Relaxed structures from a DFT study of these cases:
- the reaction Hf* + Cl* + HBr(g) → HfBr* + HCl(g) at a top Hf atom (originally bonded to 4 O and 3 Cl) on chlorinated monoclinic HfO2(-111), with 9.2 Cl per nm²
- the reaction HfBr* + 3 Cl* → Hf vacancy + HfCl3Br(g) at a top Hf atom (originally bonded to 4 O and 3 Cl) on chlorinated monoclinic HfO2(-111), with 9.2 Cl per nm²
- the reaction Hf* + 4 Cl* → Hf vacancy + HfCl4(g) at a top Hf atom (originally bonded to 4 O and 3 Cl) on chlorinated monoclinic HfO2(-111), with 9.2 Cl per nm²
- the reaction Hf* + 4 Cl* + HBr(g) → Hf vacancy + HfCl3Br(g) + HCl(g) at a top Hf atom (originally bonded to 4 O and 3 Cl) on chlorinated monoclinic HfO2(-111), with 9.2 Cl per nm²
- a top Hf atom (originally bonded to 4 O and 3 Cl) carrying 1 Br (the surface has 1 Cl fewer) on chlorinated monoclinic HfO2(-111), with 9.2 Cl per nm²

They can include metastable forms and reference structures, such as a clean host or a free molecule. Learned potentials proposed many of the starting structures, and made any amorphous part.

A slab (Cl24Hf36O60), relaxed in r2SCAN+rVV10 with the first 42 atoms held:
120
Lattice="11.8704 0 0 -4.9449 11.0328 0 0 0 30" pbc="T T F"
Cl 4.511 2.11 6
Cl -1.092 5.788 6.001
Cl 5.171 9.465 6
Cl -0.351 2.509 6.469
Cl 5.913 6.187 6.468
Cl 0.31 9.863 6.469
Cl 7.944 3.608 6.684
Cl 2.34 7.286 6.684
Cl -3.265 10.963 6.684
Cl 7.888 0.628 6.99
Cl 2.283 4.305 6.99
Cl -3.322 7.982 6.99
O 10.39 0.469 8.192
Hf 9.594 2.335 8.177
O 4.785 4.146 8.191
Hf 3.989 6.012 8.177
O -0.821 7.824 8.192
Hf -1.616 9.69 8.177
Hf 3.752 2.41 8.281
Hf -1.853 6.087 8.281
Hf 4.413 9.765 8.281
O 4.139 0.48 8.472
O -1.466 4.158 8.473
O 4.799 7.835 8.473
Hf 6.124 0.074 8.667
Hf 0.519 3.752 8.666
Hf 6.784 7.429 8.666
O 1.78 2.051 8.759
O 8.045 5.729 8.76
O 2.44 9.406 8.759
Hf 0.452 0.42 8.874
Hf 6.717 4.098 8.874
Hf 1.112 7.775 8.874
O 5.896 2.092 9.122
O 0.29 5.77 9.121
O 6.556 9.447 9.121
O -0.585 2.196 9.509
O 5.681 5.873 9.509
O 0.076 9.551 9.509
O 8.383 2.891 9.671
O 2.777 6.569 9.671
O -2.828 10.246 9.671
O 3.759 2.924 10.37
O -1.862 6.611 10.387
O 4.444 10.276 10.417
O 6.638 0.194 10.742
O 1.004 3.867 10.738
O 7.273 7.551 10.76
O 0.232 0.288 10.998
O 6.491 3.964 10.967
O 0.881 7.647 11
Hf 5.455 2.009 11.227
Hf -0.181 5.712 11.293
Hf 6.102 9.372 11.306
O 4.842 7.752 11.44
O 4.2 0.414 11.45
O -1.419 4.074 11.458
Hf 5.961 5.973 11.545
Hf -0.274 2.307 11.632
Hf 0.391 9.663 11.636
Hf 8.531 3.453 11.672
Hf 2.896 7.158 11.75
Hf -2.683 10.846 11.682
O 9.676 1.671 11.844
O 4.055 5.362 11.831
O -1.544 9.059 11.83
Hf 2.77 3.782 11.949
Hf 8.41 0.065 11.991
Hf -2.772 7.449 11.989
O 1.761 1.849 12.308
O 7.965 5.502 12.307
O 2.443 9.188 12.282
O 7.242 1.94 12.502
O 1.578 5.591 12.513
O -3.957 9.298 12.544
O 4.506 2.848 12.802
O -1.171 6.482 12.886
O 5.157 10.129 12.961
O -0.156 2.806 13.65
O 0.512 10.171 13.615
O 8.913 3.584 13.769
O 3.087 7.245 13.818
O -2.335 11.03 13.78
Cl 5.789 6.639 13.99
O 2.542 3.801 14.077
O -3.218 7.348 14.146
O 3.087 11.031 14.114
Hf 1.495 1.71 14.44
Hf 7.894 5.335 14.363
Hf 2.182 9.027 14.409
O 0.216 0.103 14.621
Hf 7.67 2.009 14.638
O 6.519 3.863 14.584
O 0.796 7.545 14.634
Hf -3.424 9.394 14.64
Hf 4.585 3.158 14.75
Hf 1.939 5.75 14.683
O -1.466 8.988 14.896
O 9.733 1.568 15.04
Hf -1.123 6.967 15.035
Hf 5.131 10.661 14.97
O 5.747 1.471 15.068
O 0.098 5.122 15.092
Hf -0.668 10.935 15.118
Hf -1.316 3.55 15.162
O 3.311 1.742 15.397
O -2.353 5.3 15.468
O 3.776 9.155 15.711
Cl 6.663 8.664 16.121
Cl 4.024 4.968 16.286
Cl 0.445 2.553 16.661
Cl 1.054 10.012 16.66
Cl 8.277 3.065 16.871
Cl -2.605 10.576 16.852
Cl 2.071 6.984 17.224
Cl -1.275 7.254 17.404
Cl 4.932 10.979 17.632
Hf 3.643 8.836 17.747
Cl 5.185 7.444 18.75
Cl 2.467 9.587 19.605

A slab (Cl24Hf36O60), relaxed in r2SCAN+rVV10 with the first 42 atoms held:
120
Lattice="11.8704 0 0 -4.9449 11.0328 0 0 0 30" pbc="T T F"
Cl 4.511 2.11 6
Cl -1.092 5.788 6.001
Cl 5.171 9.465 6
Cl -0.351 2.509 6.469
Cl 5.913 6.187 6.468
Cl 0.31 9.863 6.469
Cl 7.944 3.608 6.684
Cl 2.34 7.286 6.684
Cl -3.265 10.963 6.684
Cl 7.888 0.628 6.99
Cl 2.283 4.305 6.99
Cl -3.322 7.982 6.99
O 10.39 0.469 8.192
Hf 9.594 2.335 8.177
O 4.785 4.146 8.191
Hf 3.989 6.012 8.177
O -0.821 7.824 8.192
Hf -1.616 9.69 8.177
Hf 3.752 2.41 8.281
Hf -1.853 6.087 8.281
Hf 4.413 9.765 8.281
O 4.139 0.48 8.472
O -1.466 4.158 8.473
O 4.799 7.835 8.473
Hf 6.124 0.074 8.667
Hf 0.519 3.752 8.666
Hf 6.784 7.429 8.666
O 1.78 2.051 8.759
O 8.045 5.729 8.76
O 2.44 9.406 8.759
Hf 0.452 0.42 8.874
Hf 6.717 4.098 8.874
Hf 1.112 7.775 8.874
O 5.896 2.092 9.122
O 0.29 5.77 9.121
O 6.556 9.447 9.121
O -0.585 2.196 9.509
O 5.681 5.873 9.509
O 0.076 9.551 9.509
O 8.383 2.891 9.671
O 2.777 6.569 9.671
O -2.828 10.246 9.671
O 3.759 2.924 10.37
O -1.862 6.611 10.387
O 4.444 10.276 10.417
O 6.638 0.194 10.741
O 1.004 3.867 10.738
O 7.273 7.551 10.76
O 0.232 0.288 10.998
O 6.491 3.964 10.967
O 0.881 7.647 11
Hf 5.455 2.009 11.227
Hf -0.181 5.712 11.293
Hf 6.102 9.372 11.305
O 4.842 7.752 11.44
O 4.2 0.414 11.45
O -1.419 4.074 11.458
Hf 5.961 5.973 11.545
Hf -0.274 2.307 11.632
Hf 0.391 9.663 11.636
Hf 8.531 3.453 11.672
Hf 2.896 7.158 11.75
Hf -2.683 10.846 11.682
O 9.676 1.671 11.845
O 4.055 5.362 11.831
O -1.544 9.059 11.83
Hf 2.77 3.782 11.949
Hf 8.41 0.065 11.991
Hf -2.772 7.449 11.99
O 1.761 1.849 12.308
O 7.965 5.502 12.307
O 2.443 9.188 12.283
O 7.242 1.94 12.502
O 1.577 5.591 12.514
O -3.957 9.298 12.544
O 4.506 2.847 12.802
O -1.171 6.482 12.886
O 5.157 10.129 12.96
O -0.155 2.807 13.65
O 0.512 10.171 13.615
O 8.913 3.584 13.768
O 3.086 7.246 13.818
O -2.335 11.03 13.78
Cl 5.788 6.638 13.99
O 2.542 3.801 14.077
O -3.218 7.348 14.146
O 3.087 11.031 14.114
Hf 1.495 1.71 14.44
Hf 7.894 5.335 14.363
Hf 2.182 9.028 14.411
O 0.216 0.103 14.619
Hf 7.67 2.009 14.638
O 6.519 3.863 14.584
O 0.797 7.545 14.638
Hf -3.424 9.394 14.64
Hf 4.585 3.158 14.75
Hf 1.939 5.75 14.683
O -1.466 8.988 14.896
O 9.734 1.569 15.04
Hf -1.123 6.967 15.036
Hf 5.131 10.662 14.969
O 5.747 1.471 15.068
O 0.099 5.122 15.094
Hf -0.668 10.935 15.119
Hf -1.316 3.55 15.161
O 3.311 1.742 15.399
O -2.353 5.299 15.467
O 3.775 9.157 15.712
Cl 6.66 8.664 16.116
Cl 4.023 4.968 16.287
Cl 0.445 2.553 16.661
Cl 1.051 10.012 16.661
Cl 8.275 3.064 16.871
Cl -2.61 10.574 16.852
Cl 2.075 6.986 17.23
Cl -1.284 7.255 17.405
Cl 4.936 10.982 17.63
Hf 3.649 8.837 17.749
Cl 5.201 7.456 18.751
Cl 2.474 9.59 19.606

A slab (Cl24Hf36O60), relaxed in r2SCAN+rVV10 with the first 42 atoms held:
120
Lattice="11.8704 0 0 -4.9449 11.0328 0 0 0 30" pbc="T T F"
Cl 4.511 2.11 6
Cl -1.092 5.788 6.001
Cl 5.171 9.465 6
Cl -0.351 2.509 6.469
Cl 5.913 6.187 6.468
Cl 0.31 9.863 6.469
Cl 7.944 3.608 6.684
Cl 2.34 7.286 6.684
Cl -3.265 10.963 6.684
Cl 7.888 0.628 6.99
Cl 2.283 4.305 6.99
Cl -3.322 7.982 6.99
O 10.39 0.469 8.192
Hf 9.594 2.335 8.177
O 4.785 4.146 8.191
Hf 3.989 6.012 8.177
O -0.821 7.824 8.192
Hf -1.616 9.69 8.177
Hf 3.752 2.41 8.281
Hf -1.853 6.087 8.281
Hf 4.413 9.765 8.281
O 4.139 0.48 8.472
O -1.466 4.158 8.473
O 4.799 7.835 8.473
Hf 6.124 0.074 8.667
Hf 0.519 3.752 8.666
Hf 6.784 7.429 8.666
O 1.78 2.051 8.759
O 8.045 5.729 8.76
O 2.44 9.406 8.759
Hf 0.452 0.42 8.874
Hf 6.717 4.098 8.874
Hf 1.112 7.775 8.874
O 5.896 2.092 9.122
O 0.29 5.77 9.121
O 6.556 9.447 9.121
O -0.585 2.196 9.509
O 5.681 5.873 9.509
O 0.076 9.551 9.509
O 8.383 2.891 9.671
O 2.777 6.569 9.671
O -2.828 10.246 9.671
O 3.756 2.929 10.385
O -1.869 6.604 10.382
O 4.447 10.271 10.407
O 6.631 0.196 10.738
O 1.014 3.853 10.743
O 7.27 7.544 10.755
O 0.25 0.301 11.007
O 6.493 3.962 10.967
O 0.874 7.643 10.996
Hf 5.447 2.02 11.252
Hf -0.187 5.703 11.279
Hf 6.111 9.373 11.295
O 4.192 0.413 11.448
O -1.415 4.072 11.466
Hf 5.958 5.967 11.549
O 4.86 7.755 11.474
Hf -0.256 2.316 11.643
Hf 0.386 9.664 11.623
Hf 8.534 3.445 11.674
Hf 2.898 7.166 11.725
Hf -2.678 10.846 11.69
O 9.688 1.669 11.835
O 4.047 5.374 11.79
O -1.554 9.056 11.826
Hf 8.409 0.067 11.973
Hf 2.82 3.767 11.994
Hf -2.777 7.44 11.985
O 7.95 5.503 12.317
O 2.431 9.2 12.256
O 1.78 1.863 12.369
O 7.261 1.924 12.494
O 1.57 5.576 12.483
O -3.972 9.281 12.54
O 4.523 2.847 12.83
O -1.178 6.486 12.879
O 5.159 10.133 12.946
O 0.484 10.162 13.606
O -0.144 2.779 13.677
O 8.942 3.58 13.767
O 3.053 7.266 13.775
O -2.36 10.98 13.782
Cl 5.671 6.455 14.077
O -3.26 7.327 14.141
O 3.075 11.004 14.095
O 2.711 3.962 14.198
Hf 7.877 5.303 14.37
Hf 2.16 9.032 14.39
Hf 1.453 1.645 14.48
O 6.559 3.783 14.511
O 0.196 0.062 14.635
Hf 7.659 1.981 14.635
Hf 1.841 5.789 14.587
O 0.75 7.568 14.621
Hf -3.444 9.364 14.632
Hf 4.614 3.166 14.884
O -1.504 8.961 14.936
Hf 5.107 10.635 14.942
O 9.726 1.536 15.031
O 0.036 5.105 15.024
Hf -1.158 6.951 15.042
O 5.753 1.426 15.095
Hf -0.674 10.917 15.119
Hf -1.349 3.538 15.18
O 3.294 1.711 15.344
O 9.478 5.302 15.508
O 3.783 9.122 15.67
Cl 6.62 8.598 16.087
Cl 1.038 9.907 16.63
Cl 0.436 2.557 16.675
Cl -2.658 10.579 16.846
Cl 8.323 3.037 16.863
Cl 2.525 6.589 16.938
Cl 4.705 4.225 16.999
Cl -1.013 7.155 17.417
Hf 3.872 8.66 17.667
Cl 4.939 10.892 17.662
Cl 5.408 7.34 18.775
Cl 2.471 9.133 19.439

A slab (BrCl23Hf36O60), relaxed in r2SCAN+rVV10 with the first 42 atoms held:
120
Lattice="11.8704 0 0 -4.9449 11.0328 0 0 0 30" pbc="T T F"
Cl 4.511 2.11 6
Cl -1.092 5.788 6.001
Cl 5.171 9.465 6
Cl -0.351 2.509 6.469
Cl 5.913 6.187 6.468
Cl 0.31 9.863 6.469
Cl 7.944 3.608 6.684
Cl 2.34 7.286 6.684
Cl -3.265 10.963 6.684
Cl 7.888 0.628 6.99
Cl 2.283 4.305 6.99
Cl -3.322 7.982 6.99
O 10.39 0.469 8.192
Hf 9.594 2.335 8.177
O 4.785 4.146 8.191
Hf 3.989 6.012 8.177
O -0.821 7.824 8.192
Hf -1.616 9.69 8.177
Hf 3.752 2.41 8.281
Hf -1.853 6.087 8.281
Hf 4.413 9.765 8.281
O 4.139 0.48 8.472
O -1.466 4.158 8.473
O 4.799 7.835 8.473
Hf 6.124 0.074 8.667
Hf 0.519 3.752 8.666
Hf 6.784 7.429 8.666
O 1.78 2.051 8.759
O 8.045 5.729 8.76
O 2.44 9.406 8.759
Hf 0.452 0.42 8.874
Hf 6.717 4.098 8.874
Hf 1.112 7.775 8.874
O 5.896 2.092 9.122
O 0.29 5.77 9.121
O 6.556 9.447 9.121
O -0.585 2.196 9.509
O 5.681 5.873 9.509
O 0.076 9.551 9.509
O 8.383 2.891 9.671
O 2.777 6.569 9.671
O -2.828 10.246 9.671
O 3.76 2.921 10.388
O -1.845 6.599 10.388
O 4.419 10.274 10.388
O 6.624 0.188 10.748
O 1.019 3.869 10.747
O 7.283 7.545 10.747
O 0.23 0.289 10.985
O 6.494 3.967 10.985
O 0.891 7.644 10.986
Hf 5.438 2.032 11.284
Hf -0.168 5.71 11.284
Hf 6.098 9.388 11.283
O 4.192 0.409 11.451
O -1.413 4.087 11.451
O 4.852 7.764 11.457
Hf -0.273 2.316 11.622
Hf 5.994 5.992 11.623
Hf 0.388 9.669 11.622
Hf 8.527 3.477 11.666
Hf 2.923 7.153 11.67
Hf -2.683 10.832 11.666
O 9.672 1.692 11.825
O 4.066 5.369 11.834
O -1.538 9.047 11.827
Hf 8.43 0.062 11.982
Hf 2.825 3.737 11.982
Hf -2.781 7.417 11.982
O 1.755 1.82 12.295
O 8.022 5.498 12.291
O 2.416 9.171 12.3
O 7.238 1.909 12.515
O 1.631 5.586 12.52
O -3.973 9.262 12.516
O 4.498 2.844 12.884
O -1.107 6.523 12.884
O 5.16 10.205 12.88
O -0.122 2.905 13.642
O 6.141 6.569 13.644
O 0.537 10.257 13.64
O 8.843 3.586 13.749
O -2.369 10.94 13.748
O 3.235 7.256 13.762
O 7.973 0.001 14.143
O 2.373 3.679 14.146
O -3.238 7.355 14.145
Hf 1.545 1.677 14.411
Hf 7.811 5.353 14.41
Hf 2.206 9.034 14.415
O 0.207 0.058 14.505
O 6.471 3.736 14.508
O 0.868 7.412 14.521
Hf 7.73 2.022 14.57
Hf 2.12 5.697 14.571
Hf -3.481 9.377 14.571
O 9.715 1.622 14.801
O 4.099 5.304 14.849
O -1.497 8.977 14.805
Hf 4.499 3.37 14.997
Hf -1.109 7.047 14.994
Hf 5.161 10.726 14.989
O 3.463 1.629 15.106
Hf -1.356 3.443 15.135
O -2.143 5.306 15.115
Hf 4.917 7.123 15.142
O 4.132 8.984 15.09
Hf -0.696 10.8 15.131
Cl 5.987 1.465 16.259
Cl 0.377 5.135 16.264
Cl 6.644 8.828 16.27
Cl 0.307 2.16 16.605
Cl 6.604 5.847 16.602
Cl 0.954 9.534 16.604
Cl 8.594 3.252 16.811
Cl -2.621 10.617 16.807
Br 3.02 6.972 17.037
Cl 3.801 3.622 17.301
Cl -1.815 7.343 17.29
Cl 4.422 11.013 17.278

A slab (BrCl23Hf36O60), relaxed in r2SCAN+rVV10 with the first 42 atoms held:
120
Lattice="11.8704 0 0 -4.9449 11.0328 0 0 0 30" pbc="T T F"
Cl 4.511 2.11 6
Cl -1.092 5.788 6.001
Cl 5.171 9.465 6
Cl -0.351 2.509 6.469
Cl 5.913 6.187 6.468
Cl 0.31 9.863 6.469
Cl 7.944 3.608 6.684
Cl 2.34 7.286 6.684
Cl -3.265 10.963 6.684
Cl 7.888 0.628 6.99
Cl 2.283 4.305 6.99
Cl -3.322 7.982 6.99
O 10.39 0.469 8.192
Hf 9.594 2.335 8.177
O 4.785 4.146 8.191
Hf 3.989 6.012 8.177
O -0.821 7.824 8.192
Hf -1.616 9.69 8.177
Hf 3.752 2.41 8.281
Hf -1.853 6.087 8.281
Hf 4.413 9.765 8.281
O 4.139 0.48 8.472
O -1.466 4.158 8.473
O 4.799 7.835 8.473
Hf 6.124 0.074 8.667
Hf 0.519 3.752 8.666
Hf 6.784 7.429 8.666
O 1.78 2.051 8.759
O 8.045 5.729 8.76
O 2.44 9.406 8.759
Hf 0.452 0.42 8.874
Hf 6.717 4.098 8.874
Hf 1.112 7.775 8.874
O 5.896 2.092 9.122
O 0.29 5.77 9.121
O 6.556 9.447 9.121
O -0.585 2.196 9.509
O 5.681 5.873 9.509
O 0.076 9.551 9.509
O 8.383 2.891 9.671
O 2.777 6.569 9.671
O -2.828 10.246 9.671
O 3.759 2.92 10.387
O -1.847 6.599 10.39
O 4.42 10.274 10.388
O 6.623 0.189 10.747
O 1.018 3.867 10.747
O 7.284 7.546 10.748
O 0.231 0.288 10.985
O 6.495 3.967 10.985
O 0.889 7.644 10.986
Hf 5.439 2.032 11.283
Hf -0.169 5.71 11.284
Hf 6.098 9.389 11.286
O 4.192 0.409 11.456
O -1.413 4.088 11.453
O 4.853 7.766 11.458
Hf -0.272 2.315 11.62
Hf 5.993 5.994 11.623
Hf 0.389 9.669 11.621
Hf 8.527 3.476 11.667
Hf 2.923 7.154 11.667
Hf -2.682 10.828 11.669
O 9.672 1.694 11.822
O 4.067 5.369 11.826
O -1.538 9.045 11.829
Hf 8.429 0.065 11.98
Hf 2.825 3.739 11.98
Hf -2.782 7.417 11.985
O 1.757 1.815 12.295
O 8.02 5.499 12.297
O 2.419 9.172 12.293
O 7.24 1.907 12.516
O 1.631 5.585 12.515
O -3.974 9.26 12.525
O 4.499 2.851 12.878
O -1.109 6.523 12.886
O 5.162 10.215 12.883
O -0.118 2.903 13.639
O 6.145 6.582 13.649
O 0.541 10.248 13.639
O 8.845 3.586 13.75
O 3.234 7.256 13.751
O -2.37 10.932 13.754
O 7.971 -0.001 14.137
O 2.367 3.676 14.14
O -3.238 7.356 14.156
Hf 1.549 1.675 14.408
Hf 7.814 5.349 14.412
Hf 2.212 9.029 14.41
O 0.21 0.048 14.516
O 6.476 3.727 14.493
O 0.867 7.411 14.512
Hf 7.733 2.017 14.577
Hf 2.122 5.695 14.569
Hf -3.479 9.375 14.583
O 9.721 1.626 14.788
O 4.106 5.297 14.806
O -1.497 8.979 14.821
Hf 4.503 3.369 14.986
Hf -1.104 7.048 14.996
Hf 5.156 10.729 14.991
O 3.473 1.63 15.082
Hf -1.352 3.444 15.129
O -2.138 5.308 15.111
Hf 4.911 7.11 15.142
O 4.146 8.978 15.078
Hf -0.686 10.801 15.132
Cl 5.975 1.482 16.271
Cl 0.383 5.133 16.267
Br 6.659 8.854 16.527
Cl 0.293 2.147 16.606
Cl 6.556 5.784 16.602
Cl 0.98 9.529 16.599
Cl 8.596 3.268 16.804
Cl 2.984 6.949 16.809
Cl -2.558 10.656 16.835
Cl 9.202 0.024 17.233
Cl 3.733 3.655 17.27
Cl -1.804 7.336 17.298

A slab (BrCl23Hf36O60), relaxed in r2SCAN+rVV10 with the first 42 atoms held:
120
Lattice="11.8704 0 0 -4.9449 11.0328 0 0 0 30" pbc="T T F"
Cl 4.511 2.11 6
Cl -1.092 5.788 6.001
Cl 5.171 9.465 6
Cl -0.351 2.509 6.469
Cl 5.913 6.187 6.468
Cl 0.31 9.863 6.469
Cl 7.944 3.608 6.684
Cl 2.34 7.286 6.684
Cl -3.265 10.963 6.684
Cl 7.888 0.628 6.99
Cl 2.283 4.305 6.99
Cl -3.322 7.982 6.99
O 10.39 0.469 8.192
Hf 9.594 2.335 8.177
O 4.785 4.146 8.191
Hf 3.989 6.012 8.177
O -0.821 7.824 8.192
Hf -1.616 9.69 8.177
Hf 3.752 2.41 8.281
Hf -1.853 6.087 8.281
Hf 4.413 9.765 8.281
O 4.139 0.48 8.472
O -1.466 4.158 8.473
O 4.799 7.835 8.473
Hf 6.124 0.074 8.667
Hf 0.519 3.752 8.666
Hf 6.784 7.429 8.666
O 1.78 2.051 8.759
O 8.045 5.729 8.76
O 2.44 9.406 8.759
Hf 0.452 0.42 8.874
Hf 6.717 4.098 8.874
Hf 1.112 7.775 8.874
O 5.896 2.092 9.122
O 0.29 5.77 9.121
O 6.556 9.447 9.121
O -0.585 2.196 9.509
O 5.681 5.873 9.509
O 0.076 9.551 9.509
O 8.383 2.891 9.671
O 2.777 6.569 9.671
O -2.828 10.246 9.671
O 3.759 2.925 10.369
O -1.862 6.612 10.386
O 4.444 10.276 10.418
O 6.638 0.194 10.741
O 1.004 3.867 10.738
O 7.273 7.551 10.76
O 0.231 0.288 10.998
O 6.49 3.963 10.967
O 0.881 7.648 10.999
Hf 5.455 2.009 11.226
Hf -0.181 5.713 11.293
Hf 6.102 9.372 11.306
O 4.2 0.413 11.449
O 4.842 7.752 11.44
O -1.419 4.074 11.456
Hf 5.961 5.973 11.546
Hf -0.274 2.307 11.631
Hf 0.391 9.663 11.637
Hf 8.531 3.454 11.672
Hf -2.683 10.847 11.682
O 9.676 1.671 11.846
O 4.056 5.363 11.833
Hf 2.897 7.159 11.751
O -1.544 9.06 11.832
Hf 2.77 3.782 11.948
Hf 8.41 0.065 11.991
Hf -2.773 7.45 11.988
O 1.761 1.849 12.308
O 7.966 5.502 12.307
O 2.443 9.189 12.284
O 7.242 1.937 12.501
O 1.579 5.593 12.511
O -3.958 9.299 12.544
O 4.501 2.842 12.8
O -1.172 6.482 12.883
O 5.157 10.129 12.964
O -0.156 2.807 13.648
O 0.514 10.175 13.617
O 8.915 3.583 13.766
O 3.09 7.25 13.822
O -2.335 11.031 13.78
Cl 5.792 6.643 13.987
O 2.542 3.803 14.077
O -3.218 7.35 14.144
O 3.089 11.031 14.115
Hf 1.496 1.711 14.439
Hf 7.893 5.335 14.362
Hf 2.183 9.03 14.412
O 0.214 0.107 14.621
Hf 7.668 2.01 14.636
O 6.515 3.861 14.558
O 0.794 7.55 14.621
Hf -3.426 9.396 14.64
Hf 4.585 3.156 14.747
Hf 1.94 5.752 14.683
O -1.468 8.991 14.896
Hf -1.123 6.971 15.03
Hf 5.13 10.662 14.972
O 5.749 1.471 15.074
O 9.73 1.572 15.052
O 0.098 5.126 15.085
Hf -0.669 10.935 15.121
Hf -1.314 3.553 15.156
O 3.31 1.741 15.398
O -2.35 5.302 15.46
O 3.767 9.166 15.735
Cl 6.655 8.667 16.113
Cl 4.045 4.967 16.282
Cl 0.455 2.57 16.658
Cl 1.049 10.004 16.668
Cl 8.251 3.096 16.859
Cl -2.613 10.576 16.853
Cl 2.039 6.939 17.195
Cl -1.296 7.257 17.4
Br 9.917 0.018 17.8
Hf 3.608 8.791 17.762
Cl 5.163 7.379 18.716
Cl 2.39 9.435 19.635

A slab (BrCl23Hf36O60), relaxed in r2SCAN+rVV10 with the first 42 atoms held:
120
Lattice="11.8704 0 0 -4.9449 11.0328 0 0 0 30" pbc="T T F"
Cl 4.511 2.11 6
Cl -1.092 5.788 6.001
Cl 5.171 9.465 6
Cl -0.351 2.509 6.469
Cl 5.913 6.187 6.468
Cl 0.31 9.863 6.469
Cl 7.944 3.608 6.684
Cl 2.34 7.286 6.684
Cl -3.265 10.963 6.684
Cl 7.888 0.628 6.99
Cl 2.283 4.305 6.99
Cl -3.322 7.982 6.99
O 10.39 0.469 8.192
Hf 9.594 2.335 8.177
O 4.785 4.146 8.191
Hf 3.989 6.012 8.177
O -0.821 7.824 8.192
Hf -1.616 9.69 8.177
Hf 3.752 2.41 8.281
Hf -1.853 6.087 8.281
Hf 4.413 9.765 8.281
O 4.139 0.48 8.472
O -1.466 4.158 8.473
O 4.799 7.835 8.473
Hf 6.124 0.074 8.667
Hf 0.519 3.752 8.666
Hf 6.784 7.429 8.666
O 1.78 2.051 8.759
O 8.045 5.729 8.76
O 2.44 9.406 8.759
Hf 0.452 0.42 8.874
Hf 6.717 4.098 8.874
Hf 1.112 7.775 8.874
O 5.896 2.092 9.122
O 0.29 5.77 9.121
O 6.556 9.447 9.121
O -0.585 2.196 9.509
O 5.681 5.873 9.509
O 0.076 9.551 9.509
O 8.383 2.891 9.671
O 2.777 6.569 9.671
O -2.828 10.246 9.671
O 3.759 2.924 10.371
O -1.862 6.611 10.387
O 4.444 10.276 10.417
O 6.638 0.194 10.742
O 1.004 3.867 10.738
O 7.273 7.55 10.76
O 0.232 0.288 10.998
O 6.491 3.964 10.967
O 0.881 7.647 11
Hf 5.455 2.009 11.227
Hf -0.181 5.712 11.293
Hf 6.102 9.372 11.306
O 4.2 0.414 11.45
O 4.842 7.752 11.439
O -1.419 4.074 11.457
Hf 5.961 5.973 11.545
Hf -0.274 2.307 11.632
Hf 0.391 9.663 11.636
Hf 8.531 3.453 11.672
Hf 2.896 7.158 11.75
Hf -2.683 10.847 11.682
O 9.676 1.671 11.844
O 4.055 5.362 11.83
O -1.544 9.06 11.83
Hf 2.77 3.782 11.949
Hf 8.411 0.065 11.992
Hf -2.772 7.449 11.989
O 1.761 1.849 12.308
O 7.965 5.502 12.307
O 2.443 9.188 12.282
O 7.242 1.94 12.502
O 1.578 5.591 12.513
O -3.957 9.298 12.544
O 4.506 2.848 12.803
O -1.171 6.482 12.886
O 5.157 10.129 12.961
O -0.155 2.807 13.65
O 0.512 10.171 13.615
O 8.913 3.584 13.769
O 3.087 7.245 13.818
O -2.334 11.031 13.78
Cl 5.788 6.638 13.99
O 2.542 3.801 14.077
O -3.218 7.348 14.146
O 3.087 11.03 14.114
Hf 1.495 1.711 14.439
Hf 7.894 5.335 14.363
Hf 2.182 9.027 14.409
O 0.216 0.104 14.619
Hf 7.67 2.009 14.638
O 6.519 3.862 14.584
O 0.796 7.545 14.634
Hf -3.424 9.395 14.639
Hf 1.939 5.751 14.684
Hf 4.585 3.158 14.75
O -1.466 8.988 14.896
O 9.734 1.569 15.039
Hf -1.123 6.967 15.035
Hf 5.131 10.66 14.971
O 5.747 1.47 15.069
O 0.098 5.122 15.092
Hf -0.669 10.935 15.118
Hf -1.316 3.55 15.162
O 3.31 1.742 15.398
O -2.353 5.3 15.468
O 3.772 9.155 15.715
Cl 6.661 8.668 16.116
Cl 4.024 4.968 16.287
Cl 0.445 2.553 16.661
Cl 1.055 10.011 16.659
Cl 8.278 3.065 16.871
Cl -2.606 10.574 16.853
Cl 2.069 6.981 17.225
Cl -1.274 7.255 17.404
Cl 4.924 10.982 17.63
Hf 3.628 8.843 17.75
Cl 5.185 7.456 18.734
Br 2.401 9.619 19.762
